Relaxed structures: R-3c LaAlO3(10-14) on I-42d CuGaSe2(110)

2 cells of LaAlO3(10-14) on 2 of CuGaSe2(110), with [20-2-1] along [1-10]; the film is strained by +4.7% and +3.2% in the plane and −1.8% along its normal. The learned potential PET-MAD placed the film on the substrate, for up to three pairs of terminations. DFT then relaxed up to 6 Å on each side of the interface, with the rest of the substrate held and the rest of the film rigid, and the same atoms of each slab alone.

The interface (28 Al, 24 Cu, 24 Ga, 28 La, 84 O and 48 Se atoms), relaxed in r2SCAN+rVV10:
236
Lattice="4.6083 6.4309 0 -8.9742 6.4309 0 0 0 56" pbc="T T F"
Se -3.401 2.473 7.205
Se -5.584 8.904 7.205
Se -7.938 5.701 7.547
Se -1.146 5.7 7.547
Ga -5.898 6.819 8.126
Ga 0.893 6.819 8.126
Cu -1.494 3.41 8.151
Cu -3.676 9.841 8.151
Cu -6.474 9.459 9.347
Cu 0.317 9.459 9.347
Ga -2.25 6.434 9.545
Ga 4.541 6.435 9.545
Se 0.098 2.423 9.56
Se -4.485 5.522 9.555
Se 2.306 5.522 9.555
Se -2.085 8.853 9.56
Ga -1.067 3.226 11.515
Se -7.863 5.647 11.535
Se -1.071 5.647 11.535
Cu -5.586 6.423 11.501
Cu 1.205 6.423 11.501
Se -5.537 8.832 11.491
Se 1.254 8.832 11.491
Ga -3.25 9.657 11.515
Cu 0 0 13.494
Se 0.021 2.399 13.509
Ga -4.487 3.215 13.494
Ga 2.304 3.215 13.494
Se -4.448 5.639 13.479
Se 2.343 5.639 13.479
Cu -2.183 6.431 13.494
Se -2.161 8.83 13.509
Se -3.356 2.424 15.487
Cu -1.091 3.215 15.472
Se -1.07 5.615 15.456
Ga -5.579 6.431 15.472
Ga 1.213 6.431 15.472
Se -5.539 8.855 15.487
Cu -3.274 9.646 15.472
Se -3.253 12.045 15.456
Ga 0 0 17.45
Se 0.039 2.424 17.434
Cu -4.487 3.215 17.45
Cu 2.304 3.215 17.45
Ga -2.183 6.431 17.45
Se -2.144 8.855 17.434
Se -4.466 5.615 17.465
Se 2.326 5.615 17.465
Ga -1.091 3.215 19.427
Se -7.843 5.639 19.443
Se -1.052 5.639 19.443
Cu -5.579 6.431 19.427
Cu 1.213 6.431 19.427
Se -5.557 8.83 19.412
Se 1.234 8.83 19.412
Ga -3.274 9.646 19.427
Cu 0 0 21.405
Se 0.021 2.399 21.421
Ga -4.487 3.215 21.405
Ga 2.304 3.215 21.405
Se -4.448 5.639 21.39
Se 2.343 5.639 21.39
Cu -2.183 6.431 21.405
Se -2.161 8.83 21.421
Se -3.356 2.424 23.399
Cu -1.091 3.215 23.383
Se -1.07 5.615 23.368
Ga -5.579 6.431 23.383
Ga 1.213 6.431 23.383
Se -5.539 8.855 23.399
Cu -3.274 9.646 23.383
Se -3.253 12.045 23.368
Se 0.058 2.422 25.327
Se -2.136 8.855 25.336
Cu -4.49 3.223 25.351
Cu 2.309 3.232 25.355
Se -4.467 5.611 25.373
Se 2.32 5.619 25.381
Ga -2.183 6.426 25.369
Ga -4.369 12.854 25.366
Ga -1.083 3.226 27.298
Cu -5.59 6.396 27.334
Se -5.534 8.798 27.286
Se 1.261 8.791 27.274
Ga -3.263 9.653 27.321
Se -7.86 5.646 27.375
Se -1.063 5.646 27.379
Cu 1.217 6.386 27.373
Ga -4.388 3.325 29.194
Ga -6.605 9.679 29.232
Se 0.034 2.412 29.29
Se -4.513 5.701 29.332
Se -2.102 8.843 29.302
Se 2.29 5.641 29.366
Cu -2.219 6.395 29.4
Cu 4.558 6.4 29.392
O -3.623 2.689 30.783
O -5.857 9.026 30.835
O -1.192 5.676 31.024
O -7.915 5.762 30.967
La -5.89 6.649 31.938
La 0.843 6.698 31.873
La -3.557 9.932 31.903
La -1.334 3.471 31.959
Al -0.072 0.111 32.168
O 0.865 1.849 32.23
Al 2.176 3.323 32.222
Al -4.561 3.363 32.193
Al -2.319 6.504 32.197
O -1.1 8.123 32.245
O 3.455 4.834 32.3
O -3.555 5.006 32.286
O 0.883 4.402 32.986
O -3.612 7.582 32.984
O 3.152 7.341 33.111
O -1.342 10.623 33.077
O -3.483 2.622 33.408
O -7.986 5.928 33.503
O -5.886 8.935 33.538
O -1.399 5.817 33.62
Al -2.395 1.729 34.61
O -1.083 3.251 34.614
Al -6.88 4.972 34.638
Al -0.071 4.967 34.64
Al -4.562 8.156 34.614
O -3.526 9.85 34.633
La 0.998 1.72 34.708
La -3.462 4.943 34.72
La 3.351 4.986 34.674
O -5.557 6.445 34.662
O 0.96 6.631 34.684
La -1.152 8.182 34.663
O 1.246 4.139 35.785
O -3.232 7.357 35.785
O -3.434 2.648 35.944
O 3.292 7.268 35.937
O -1.209 10.468 35.936
O -7.918 5.842 35.981
O -1.121 5.541 36.141
O -5.609 8.775 36.112
Al -0.13 0.118 37.275
O 0.867 1.832 37.269
Al -4.617 3.333 37.275
La -1.223 3.334 37.276
Al 2.175 3.333 37.275
O -3.62 5.047 37.269
La -5.71 6.549 37.276
Al -2.312 6.548 37.275
La 1.087 6.548 37.275
O -1.005 8.049 37.277
La -3.4 9.763 37.275
O -5.492 11.264 37.277
O -3.326 2.579 38.484
O 1.039 4.303 38.48
O -7.813 5.794 38.484
O -3.448 7.519 38.48
O -1.363 5.693 38.691
O 3.363 7.18 38.69
O -5.851 8.908 38.691
O -1.124 10.396 38.69
Al -2.377 1.719 39.898
La 1.022 1.718 39.898
O -1.07 3.219 39.901
Al -6.864 4.934 39.898
La -3.465 4.934 39.898
Al -0.074 4.935 39.898
La 3.32 4.936 39.899
O -5.557 6.435 39.901
O 0.924 6.649 39.892
Al -4.561 8.15 39.898
La -1.167 8.151 39.899
O -3.564 9.864 39.892
O -3.513 2.689 41.103
O 1.217 4.181 41.107
O -8 5.905 41.103
O -3.27 7.396 41.107
O -1.189 5.566 41.313
O 3.18 7.294 41.314
O -5.676 8.782 41.313
O -1.307 10.51 41.314
Al -0.139 0.105 42.521
O 0.858 1.819 42.515
Al -4.626 3.321 42.521
La -1.232 3.322 42.522
Al 2.166 3.321 42.521
O -3.629 5.035 42.515
La -5.719 6.537 42.522
Al -2.321 6.536 42.521
La 1.078 6.535 42.521
O -1.014 8.036 42.524
La -3.409 9.751 42.521
O -5.501 11.252 42.524
O -3.279 2.505 43.649
O -7.767 5.72 43.649
O 1.117 4.228 43.848
O -1.274 5.616 43.808
O -3.37 7.443 43.848
O -5.761 8.832 43.808
O 3.396 7.14 43.998
O -1.091 10.355 43.998
La 0.998 1.756 45.088
O -1.069 3.191 45.146
La -3.489 4.972 45.088
O -5.556 6.406 45.146
Al -2.386 1.712 45.154
Al -6.873 4.927 45.154
Al -0.098 4.934 45.156
La 3.253 4.934 45.17
O 0.941 6.63 45.173
Al -4.585 8.149 45.156
La -1.234 8.149 45.17
O -3.546 9.846 45.173
O -3.573 2.743 46.174
O -8.06 5.959 46.174
O -1.38 5.636 46.279
O -5.867 8.852 46.279
O 1.025 4.255 46.649
O -3.462 7.471 46.649
O 3.14 7.351 46.771
O -1.347 10.567 46.771
Al -0.01 0.088 47.627
Al -4.497 3.303 47.627
O 3.401 4.834 47.64
O -1.086 8.049 47.64
O 0.845 1.839 47.743
Al 2.255 3.191 47.661
O -3.642 5.055 47.743
Al -2.232 6.406 47.661
La -1.351 3.411 47.805
La -5.838 6.626 47.805
La 0.877 6.679 47.894
La -3.61 9.895 47.894
O -3.325 2.44 48.726
O -7.812 5.656 48.726
O -1.052 5.559 48.79
O -5.539 8.775 48.79

The strained slab of R-3c LaAlO3(10-14) alone (28 Al, 28 La and 84 O atoms), relaxed in r2SCAN+rVV10:
140
Lattice="4.6083 6.4309 0 -8.9742 6.4309 0 0 0 32" pbc="T T F"
O -3.272 2.439 7.11
O -7.759 5.654 7.111
O -1.036 5.584 7.176
O -5.523 8.8 7.177
La 0.924 6.678 8
La -3.562 9.893 7.999
O 0.856 1.848 8.143
La -1.309 3.402 8.084
O -3.63 5.062 8.143
La -5.797 6.619 8.085
Al 0.044 0.068 8.229
Al -4.443 3.284 8.229
O 3.443 4.882 8.239
O -1.046 8.099 8.237
Al 2.264 3.213 8.263
Al -2.223 6.428 8.263
O 0.996 4.324 9.133
O -3.492 7.538 9.133
O 3.232 7.322 9.225
O -1.255 10.538 9.225
O -3.458 2.729 9.615
O -7.943 5.947 9.615
O -1.417 5.729 9.719
O -5.906 8.942 9.72
Al -2.379 1.74 10.738
O -1.033 3.217 10.742
Al -0.056 4.942 10.741
Al -6.865 4.956 10.738
La 3.314 4.99 10.724
O -5.519 6.431 10.744
O 0.953 6.647 10.707
Al -4.543 8.157 10.741
La -1.173 8.206 10.724
O -3.534 9.863 10.705
La 0.994 1.728 10.807
La -3.492 4.943 10.806
O 1.271 4.16 11.897
O -3.216 7.375 11.897
O 3.284 7.24 12.037
O -1.203 10.455 12.037
O -3.401 2.636 12.083
O -7.889 5.851 12.083
O -1.1 5.538 12.24
O -5.586 8.754 12.241
Al -0.122 0.116 13.378
O 0.875 1.83 13.372
Al -4.61 3.332 13.378
La -1.215 3.333 13.379
Al 2.183 3.331 13.378
O -3.612 5.045 13.372
La -5.702 6.548 13.379
Al -2.304 6.547 13.378
La 1.095 6.546 13.378
O -0.997 8.047 13.381
La -3.392 9.762 13.378
O -5.484 11.262 13.381
O -3.318 2.578 14.587
O 1.047 4.302 14.584
O -7.805 5.793 14.587
O -3.44 7.517 14.584
O -1.356 5.691 14.794
O 3.371 7.179 14.793
O -5.843 8.907 14.794
O -1.116 10.394 14.793
Al -2.369 1.718 16.001
La 1.03 1.717 16.002
O -1.062 3.218 16.004
Al -6.856 4.933 16.001
La -3.457 4.932 16.002
Al -0.066 4.933 16.001
La 3.328 4.934 16.002
O -5.549 6.433 16.004
O 0.931 6.647 15.995
Al -4.553 8.149 16.001
La -1.159 8.149 16.002
O -3.556 9.863 15.995
O -3.505 2.688 17.207
O 1.225 4.179 17.21
O -7.993 5.904 17.207
O -3.262 7.395 17.21
O -1.181 5.565 17.416
O 3.188 7.293 17.417
O -5.668 8.78 17.416
O -1.299 10.508 17.417
Al -0.131 0.104 18.624
O 0.866 1.818 18.619
Al -4.618 3.319 18.624
La -1.224 3.32 18.625
Al 2.174 3.319 18.624
O -3.621 5.033 18.619
La -5.711 6.536 18.625
Al -2.313 6.535 18.624
La 1.086 6.534 18.625
O -1.006 8.035 18.627
La -3.401 9.749 18.625
O -5.493 11.25 18.627
O -3.272 2.503 19.752
O -7.759 5.719 19.752
O -1.267 5.615 19.912
O -5.754 8.83 19.912
O 1.125 4.226 19.951
O -3.362 7.442 19.951
O 3.404 7.138 20.101
O -1.083 10.354 20.101
La 1.006 1.755 21.191
O -1.061 3.189 21.249
La -3.482 4.97 21.191
O -5.548 6.405 21.249
Al -2.378 1.71 21.257
Al -6.866 4.926 21.257
Al -0.09 4.932 21.26
La 3.261 4.932 21.273
O 0.949 6.629 21.277
Al -4.577 8.148 21.26
La -1.226 8.148 21.273
O -3.538 9.844 21.277
O -3.565 2.742 22.278
O -8.052 5.957 22.278
O -1.373 5.635 22.382
O -5.86 8.85 22.382
O 1.033 4.254 22.752
O -3.454 7.469 22.752
O 3.148 7.35 22.874
O -1.339 10.565 22.874
Al -0.002 0.086 23.73
Al -4.489 3.302 23.73
O 3.409 4.832 23.743
O -1.078 8.048 23.743
O 0.853 1.838 23.846
Al 2.262 3.189 23.764
O -3.634 5.053 23.846
Al -2.225 6.404 23.764
La -1.344 3.409 23.908
La -5.831 6.625 23.908
La 0.885 6.678 23.997
La -3.603 9.893 23.997
O -3.317 2.439 24.829
O -7.804 5.654 24.829
O -1.044 5.558 24.894
O -5.531 8.774 24.894

The interface (28 Al, 24 Cu, 24 Ga, 28 La, 84 O and 48 Se atoms), relaxed in r2SCAN+rVV10:
236
Lattice="4.6083 6.4309 0 -8.9742 6.4309 0 0 0 56" pbc="T T F"
Se -3.401 2.473 7.141
Se -5.584 8.904 7.141
Se -7.938 5.701 7.483
Se -1.146 5.7 7.483
Cu -1.494 3.41 8.087
Ga -5.898 6.819 8.062
Ga 0.893 6.819 8.062
Cu -3.676 9.841 8.087
Cu -6.474 9.459 9.283
Cu 0.317 9.459 9.283
Se 0.098 2.423 9.496
Se -4.485 5.522 9.492
Se 2.306 5.522 9.492
Ga -2.25 6.434 9.481
Ga 4.541 6.435 9.481
Se -2.085 8.853 9.496
Cu -5.586 6.423 11.437
Cu 1.205 6.423 11.437
Se -5.537 8.832 11.427
Se 1.254 8.832 11.427
Ga -1.067 3.226 11.451
Se -7.863 5.647 11.471
Se -1.071 5.647 11.471
Ga -3.25 9.657 11.451
Cu 0 0 13.43
Se 0.021 2.399 13.445
Ga -4.487 3.215 13.43
Ga 2.304 3.215 13.43
Se -4.448 5.639 13.415
Se 2.343 5.639 13.415
Cu -2.183 6.431 13.43
Se -2.161 8.83 13.445
Se -3.356 2.424 15.423
Cu -1.091 3.215 15.408
Se -1.07 5.615 15.393
Ga -5.579 6.431 15.408
Ga 1.213 6.431 15.408
Se -5.539 8.855 15.423
Cu -3.274 9.646 15.408
Se -3.253 12.045 15.393
Ga 0 0 17.386
Se 0.039 2.424 17.37
Cu -4.487 3.215 17.386
Cu 2.304 3.215 17.386
Se -4.466 5.615 17.401
Se 2.326 5.615 17.401
Ga -2.183 6.431 17.386
Se -2.144 8.855 17.37
Se -5.557 8.83 19.348
Se 1.234 8.83 19.348
Ga -1.091 3.215 19.364
Se -7.843 5.639 19.379
Se -1.052 5.639 19.379
Cu -5.579 6.431 19.364
Cu 1.213 6.431 19.364
Ga -3.274 9.646 19.364
Cu 0 0 21.341
Ga -4.487 3.215 21.341
Ga 2.304 3.215 21.341
Se -4.448 5.639 21.326
Se 2.343 5.639 21.326
Cu -2.183 6.431 21.341
Se 0.021 2.399 21.357
Se -2.161 8.83 21.357
Se -3.356 2.424 23.335
Cu -1.091 3.215 23.319
Se -1.07 5.615 23.304
Ga -5.579 6.431 23.319
Ga 1.213 6.431 23.319
Se -5.539 8.855 23.335
Cu -3.274 9.646 23.319
Se -3.253 12.045 23.304
Se 0.136 2.381 25.206
Cu -4.594 3.308 25.206
Se 2.393 5.505 25.24
Se -4.487 5.683 25.349
Ga -2.186 6.447 25.282
Se -2.204 8.867 25.292
Ga -4.336 12.825 25.324
Cu -6.544 9.516 25.491
Se 1.229 8.805 27.047
Ga -1.128 3.157 27.085
Cu 1.284 6.442 27.092
Se -0.954 5.577 27.204
Se -7.785 5.639 27.323
Ga -3.283 9.658 27.335
Cu -5.523 6.463 27.4
Se -5.586 8.884 27.643
Cu -2.525 6.437 28.707
Se -0.083 2.317 29.083
Se 2.398 6.041 29.167
Se -1.996 8.706 29.162
Ga 0.336 9.457 29.161
Ga 1.824 3.772 29.291
Se -4.489 5.377 29.278
Cu -4.197 12.624 29.475
O 1.105 8.852 30.781
O -7.697 5.516 30.982
O 1.407 3.925 31.181
O -3.599 7.387 31.399
La -5.609 6.357 31.976
La 1.192 6.44 31.992
La -3.141 9.549 31.975
La -0.75 3.045 32.087
Al -4.069 3.281 32.212
Al -2.346 6.448 32.243
O -0.925 7.558 32.216
O -3.047 4.767 32.257
O -7.651 7.955 32.308
O -5.191 10.939 32.333
Al -4.162 12.568 32.261
Al -6.519 9.589 32.413
O 3.45 7.133 33.036
O -0.961 10.376 32.991
O -0.579 5.14 33.176
O -5.256 8.515 33.269
O -3.249 2.362 33.521
O -7.745 5.613 33.674
O 1.62 3.764 33.833
O -2.89 6.921 33.873
O -0.787 2.916 34.739
La -0.832 7.857 34.738
Al 2.558 7.872 34.726
O -3.114 9.542 34.731
La -3.111 4.669 34.823
Al 0.307 4.66 34.759
O -5.303 6.178 34.778
O 1.32 6.374 34.753
Al -4.221 7.849 34.768
La -7.607 7.858 34.808
La -5.268 11.048 34.83
Al -1.926 11.11 34.762
O -1.047 5.473 35.906
O 3.766 6.885 35.891
O -5.516 8.702 35.937
O -0.708 10.117 35.87
O -2.968 2.27 36.191
O -7.462 5.437 36.241
O 1.28 4.061 36.29
O -3.214 7.267 36.3
La -0.881 3.054 37.396
O -3.276 4.769 37.399
La -5.368 6.27 37.396
Al -1.969 6.269 37.396
La 1.428 6.268 37.397
O -0.662 7.771 37.39
O -7.763 7.984 37.399
Al -6.456 9.485 37.396
La -3.059 9.483 37.397
Al 0.336 9.485 37.396
O -5.149 10.986 37.39
Al -4.151 12.7 37.396
O -0.833 5.299 38.602
O 3.532 7.023 38.605
O -5.32 8.514 38.602
O -0.955 10.238 38.605
O -3.158 2.422 38.811
O 1.569 3.909 38.812
O -7.645 5.637 38.811
O -2.918 7.125 38.812
Al -2.025 1.452 40.019
O -0.718 2.954 40.013
Al -6.512 4.668 40.019
La -3.115 4.667 40.02
Al 0.28 4.668 40.019
O -5.205 6.169 40.013
O 1.276 6.383 40.022
La -7.602 7.882 40.02
Al -4.207 7.883 40.019
La -0.816 7.884 40.019
O -3.211 9.598 40.022
La -5.303 11.099 40.019
O -1.012 5.421 41.228
O 3.719 6.912 41.225
O -5.499 8.637 41.228
O -0.768 10.128 41.225
O -2.974 2.308 41.435
O 1.394 4.035 41.434
O -7.461 5.523 41.435
O -3.093 7.251 41.434
Al -4.264 3.066 42.642
La -0.872 3.067 42.643
O -3.267 4.781 42.645
Al -8.751 6.281 42.642
La -5.359 6.282 42.643
Al -1.96 6.281 42.642
La 1.437 6.28 42.644
O -0.653 7.783 42.637
O -7.755 7.997 42.645
Al -6.447 9.497 42.642
La -3.05 9.496 42.644
O -5.14 10.998 42.637
O -0.732 5.286 43.765
O 3.49 7.12 43.763
O -5.219 8.501 43.765
O -0.997 10.335 43.763
O -3.214 2.442 44.129
O 1.603 3.858 44.129
O -7.701 5.657 44.129
O -2.885 7.074 44.129
Al -2.015 1.462 45.267
O -0.755 3.001 45.293
Al -6.502 4.677 45.267
La -3.12 4.685 45.259
Al 0.288 4.679 45.267
O -5.242 6.216 45.293
O 1.34 6.365 45.295
La -7.607 7.9 45.259
Al -4.199 7.895 45.267
La -0.795 7.886 45.26
O -3.147 9.581 45.295
La -5.282 11.101 45.26
O -1.02 5.532 46.274
O 3.823 6.93 46.272
O -5.507 8.747 46.274
O -0.664 10.146 46.272
O -2.964 2.255 46.901
O 1.347 4.032 46.899
O -7.451 5.47 46.901
O -3.14 7.248 46.899
Al -4.439 3.191 47.776
O -3.187 4.765 47.829
Al -1.781 6.15 47.777
Al -8.926 6.407 47.776
O -0.693 7.844 47.827
O -7.674 7.98 47.829
Al -6.268 9.366 47.777
O -5.18 11.059 47.827
La -0.817 3.062 47.961
La -5.304 6.277 47.961
La 1.418 6.328 47.959
La -3.069 9.544 47.959
O -0.602 5.274 48.846
O 3.445 7.238 48.843
O -5.09 8.489 48.846
O -1.042 10.453 48.843

The strained slab of R-3c LaAlO3(10-14) alone (28 Al, 28 La and 84 O atoms), relaxed in r2SCAN+rVV10:
140
Lattice="4.6083 6.4309 0 -8.9742 6.4309 0 0 0 30.72" pbc="T T F"
O -2.861 2.061 6.534
O 1.185 4.028 6.533
O -7.348 5.277 6.534
O -3.302 7.243 6.534
La -0.845 2.997 7.408
La -5.332 6.213 7.408
La 1.424 6.238 7.408
La -3.063 9.453 7.408
O -3.169 4.669 7.541
O -0.733 7.789 7.539
O -7.657 7.884 7.541
O -5.22 11.005 7.539
Al -2.123 6.372 7.596
Al 0.542 9.326 7.596
Al -6.611 9.587 7.596
Al -3.945 12.541 7.596
O -0.74 5.295 8.472
O 3.566 7.075 8.47
O -5.228 8.512 8.471
O -0.921 10.29 8.47
O -3.244 2.377 9.102
O 1.609 3.769 9.103
O -7.731 5.592 9.102
O -2.878 6.984 9.103
O -0.757 2.954 10.069
La -3.11 4.635 10.117
Al 0.303 4.632 10.106
O -5.244 6.17 10.069
O 1.354 6.307 10.074
Al -4.184 7.847 10.105
La -0.784 7.835 10.118
La -7.598 7.851 10.117
Al 2.603 7.851 10.105
O -3.133 9.523 10.074
La -5.27 11.05 10.118
Al -1.883 11.067 10.105
O -1.014 5.457 11.239
O 3.809 6.874 11.239
O -5.501 8.673 11.239
O -0.678 10.089 11.239
O -2.902 2.195 11.606
O 1.322 4.027 11.608
O -7.389 5.41 11.606
O -3.166 7.243 11.608
La -0.851 3.033 12.736
O -3.246 4.747 12.738
La -5.338 6.248 12.736
Al -1.939 6.248 12.736
La 1.459 6.247 12.737
O -0.631 7.749 12.73
O -7.733 7.963 12.738
Al -6.426 9.463 12.736
La -3.028 9.462 12.737
Al 0.367 9.463 12.736
O -5.118 10.964 12.73
Al -4.121 12.678 12.736
O -0.802 5.277 13.941
O 3.562 7.001 13.945
O -5.29 8.492 13.941
O -0.925 10.217 13.945
O -3.127 2.4 14.151
O 1.6 3.888 14.152
O -7.614 5.615 14.151
O -2.887 7.103 14.152
Al -1.995 1.431 15.359
O -0.687 2.932 15.353
Al -6.482 4.646 15.359
La -3.084 4.645 15.36
Al 0.31 4.646 15.359
O -5.174 6.147 15.353
O 1.306 6.361 15.361
La -7.571 7.86 15.36
Al -4.177 7.861 15.359
La -0.786 7.862 15.359
O -3.181 9.577 15.361
La -5.273 11.077 15.359
O -0.981 5.4 16.568
O 3.75 6.891 16.564
O -5.468 8.615 16.568
O -0.737 10.106 16.564
O -2.943 2.286 16.775
O 1.425 4.014 16.774
O -7.431 5.501 16.775
O -3.062 7.229 16.774
Al -4.233 3.044 17.982
La -0.842 3.045 17.982
O -3.237 4.76 17.985
Al -8.72 6.26 17.982
La -5.329 6.26 17.982
Al -1.93 6.26 17.982
La 1.468 6.259 17.983
O -0.622 7.761 17.976
O -7.724 7.975 17.985
Al -6.417 9.475 17.982
La -3.019 9.474 17.983
O -5.109 10.976 17.976
O -0.701 5.264 19.104
O 3.521 7.098 19.103
O -5.188 8.48 19.104
O -0.966 10.313 19.103
O -3.183 2.42 19.468
O 1.633 3.837 19.469
O -7.67 5.636 19.468
O -2.854 7.052 19.469
Al -1.984 1.44 20.607
O -0.724 2.979 20.633
Al -6.471 4.656 20.607
La -3.089 4.663 20.598
Al 0.319 4.658 20.607
O -5.211 6.195 20.633
O 1.37 6.343 20.635
La -7.577 7.879 20.598
Al -4.168 7.873 20.607
La -0.765 7.864 20.599
O -3.117 9.559 20.635
La -5.252 11.08 20.599
O -0.989 5.51 21.613
O 3.854 6.909 21.612
O -5.476 8.725 21.613
O -0.633 10.124 21.612
O -2.934 2.233 22.241
O 1.378 4.011 22.239
O -7.421 5.449 22.241
O -3.109 7.226 22.239
Al -4.409 3.17 23.116
Al -1.75 6.129 23.117
Al -8.896 6.385 23.116
Al -6.238 9.344 23.117
O -3.156 4.743 23.169
O -0.662 7.822 23.166
O -7.643 7.958 23.169
O -5.149 11.037 23.166
La -0.786 3.041 23.3
La -5.273 6.256 23.3
La 1.448 6.307 23.299
La -3.039 9.522 23.299
O -0.572 5.252 24.186
O 3.476 7.216 24.182
O -5.059 8.468 24.186
O -1.011 10.432 24.182
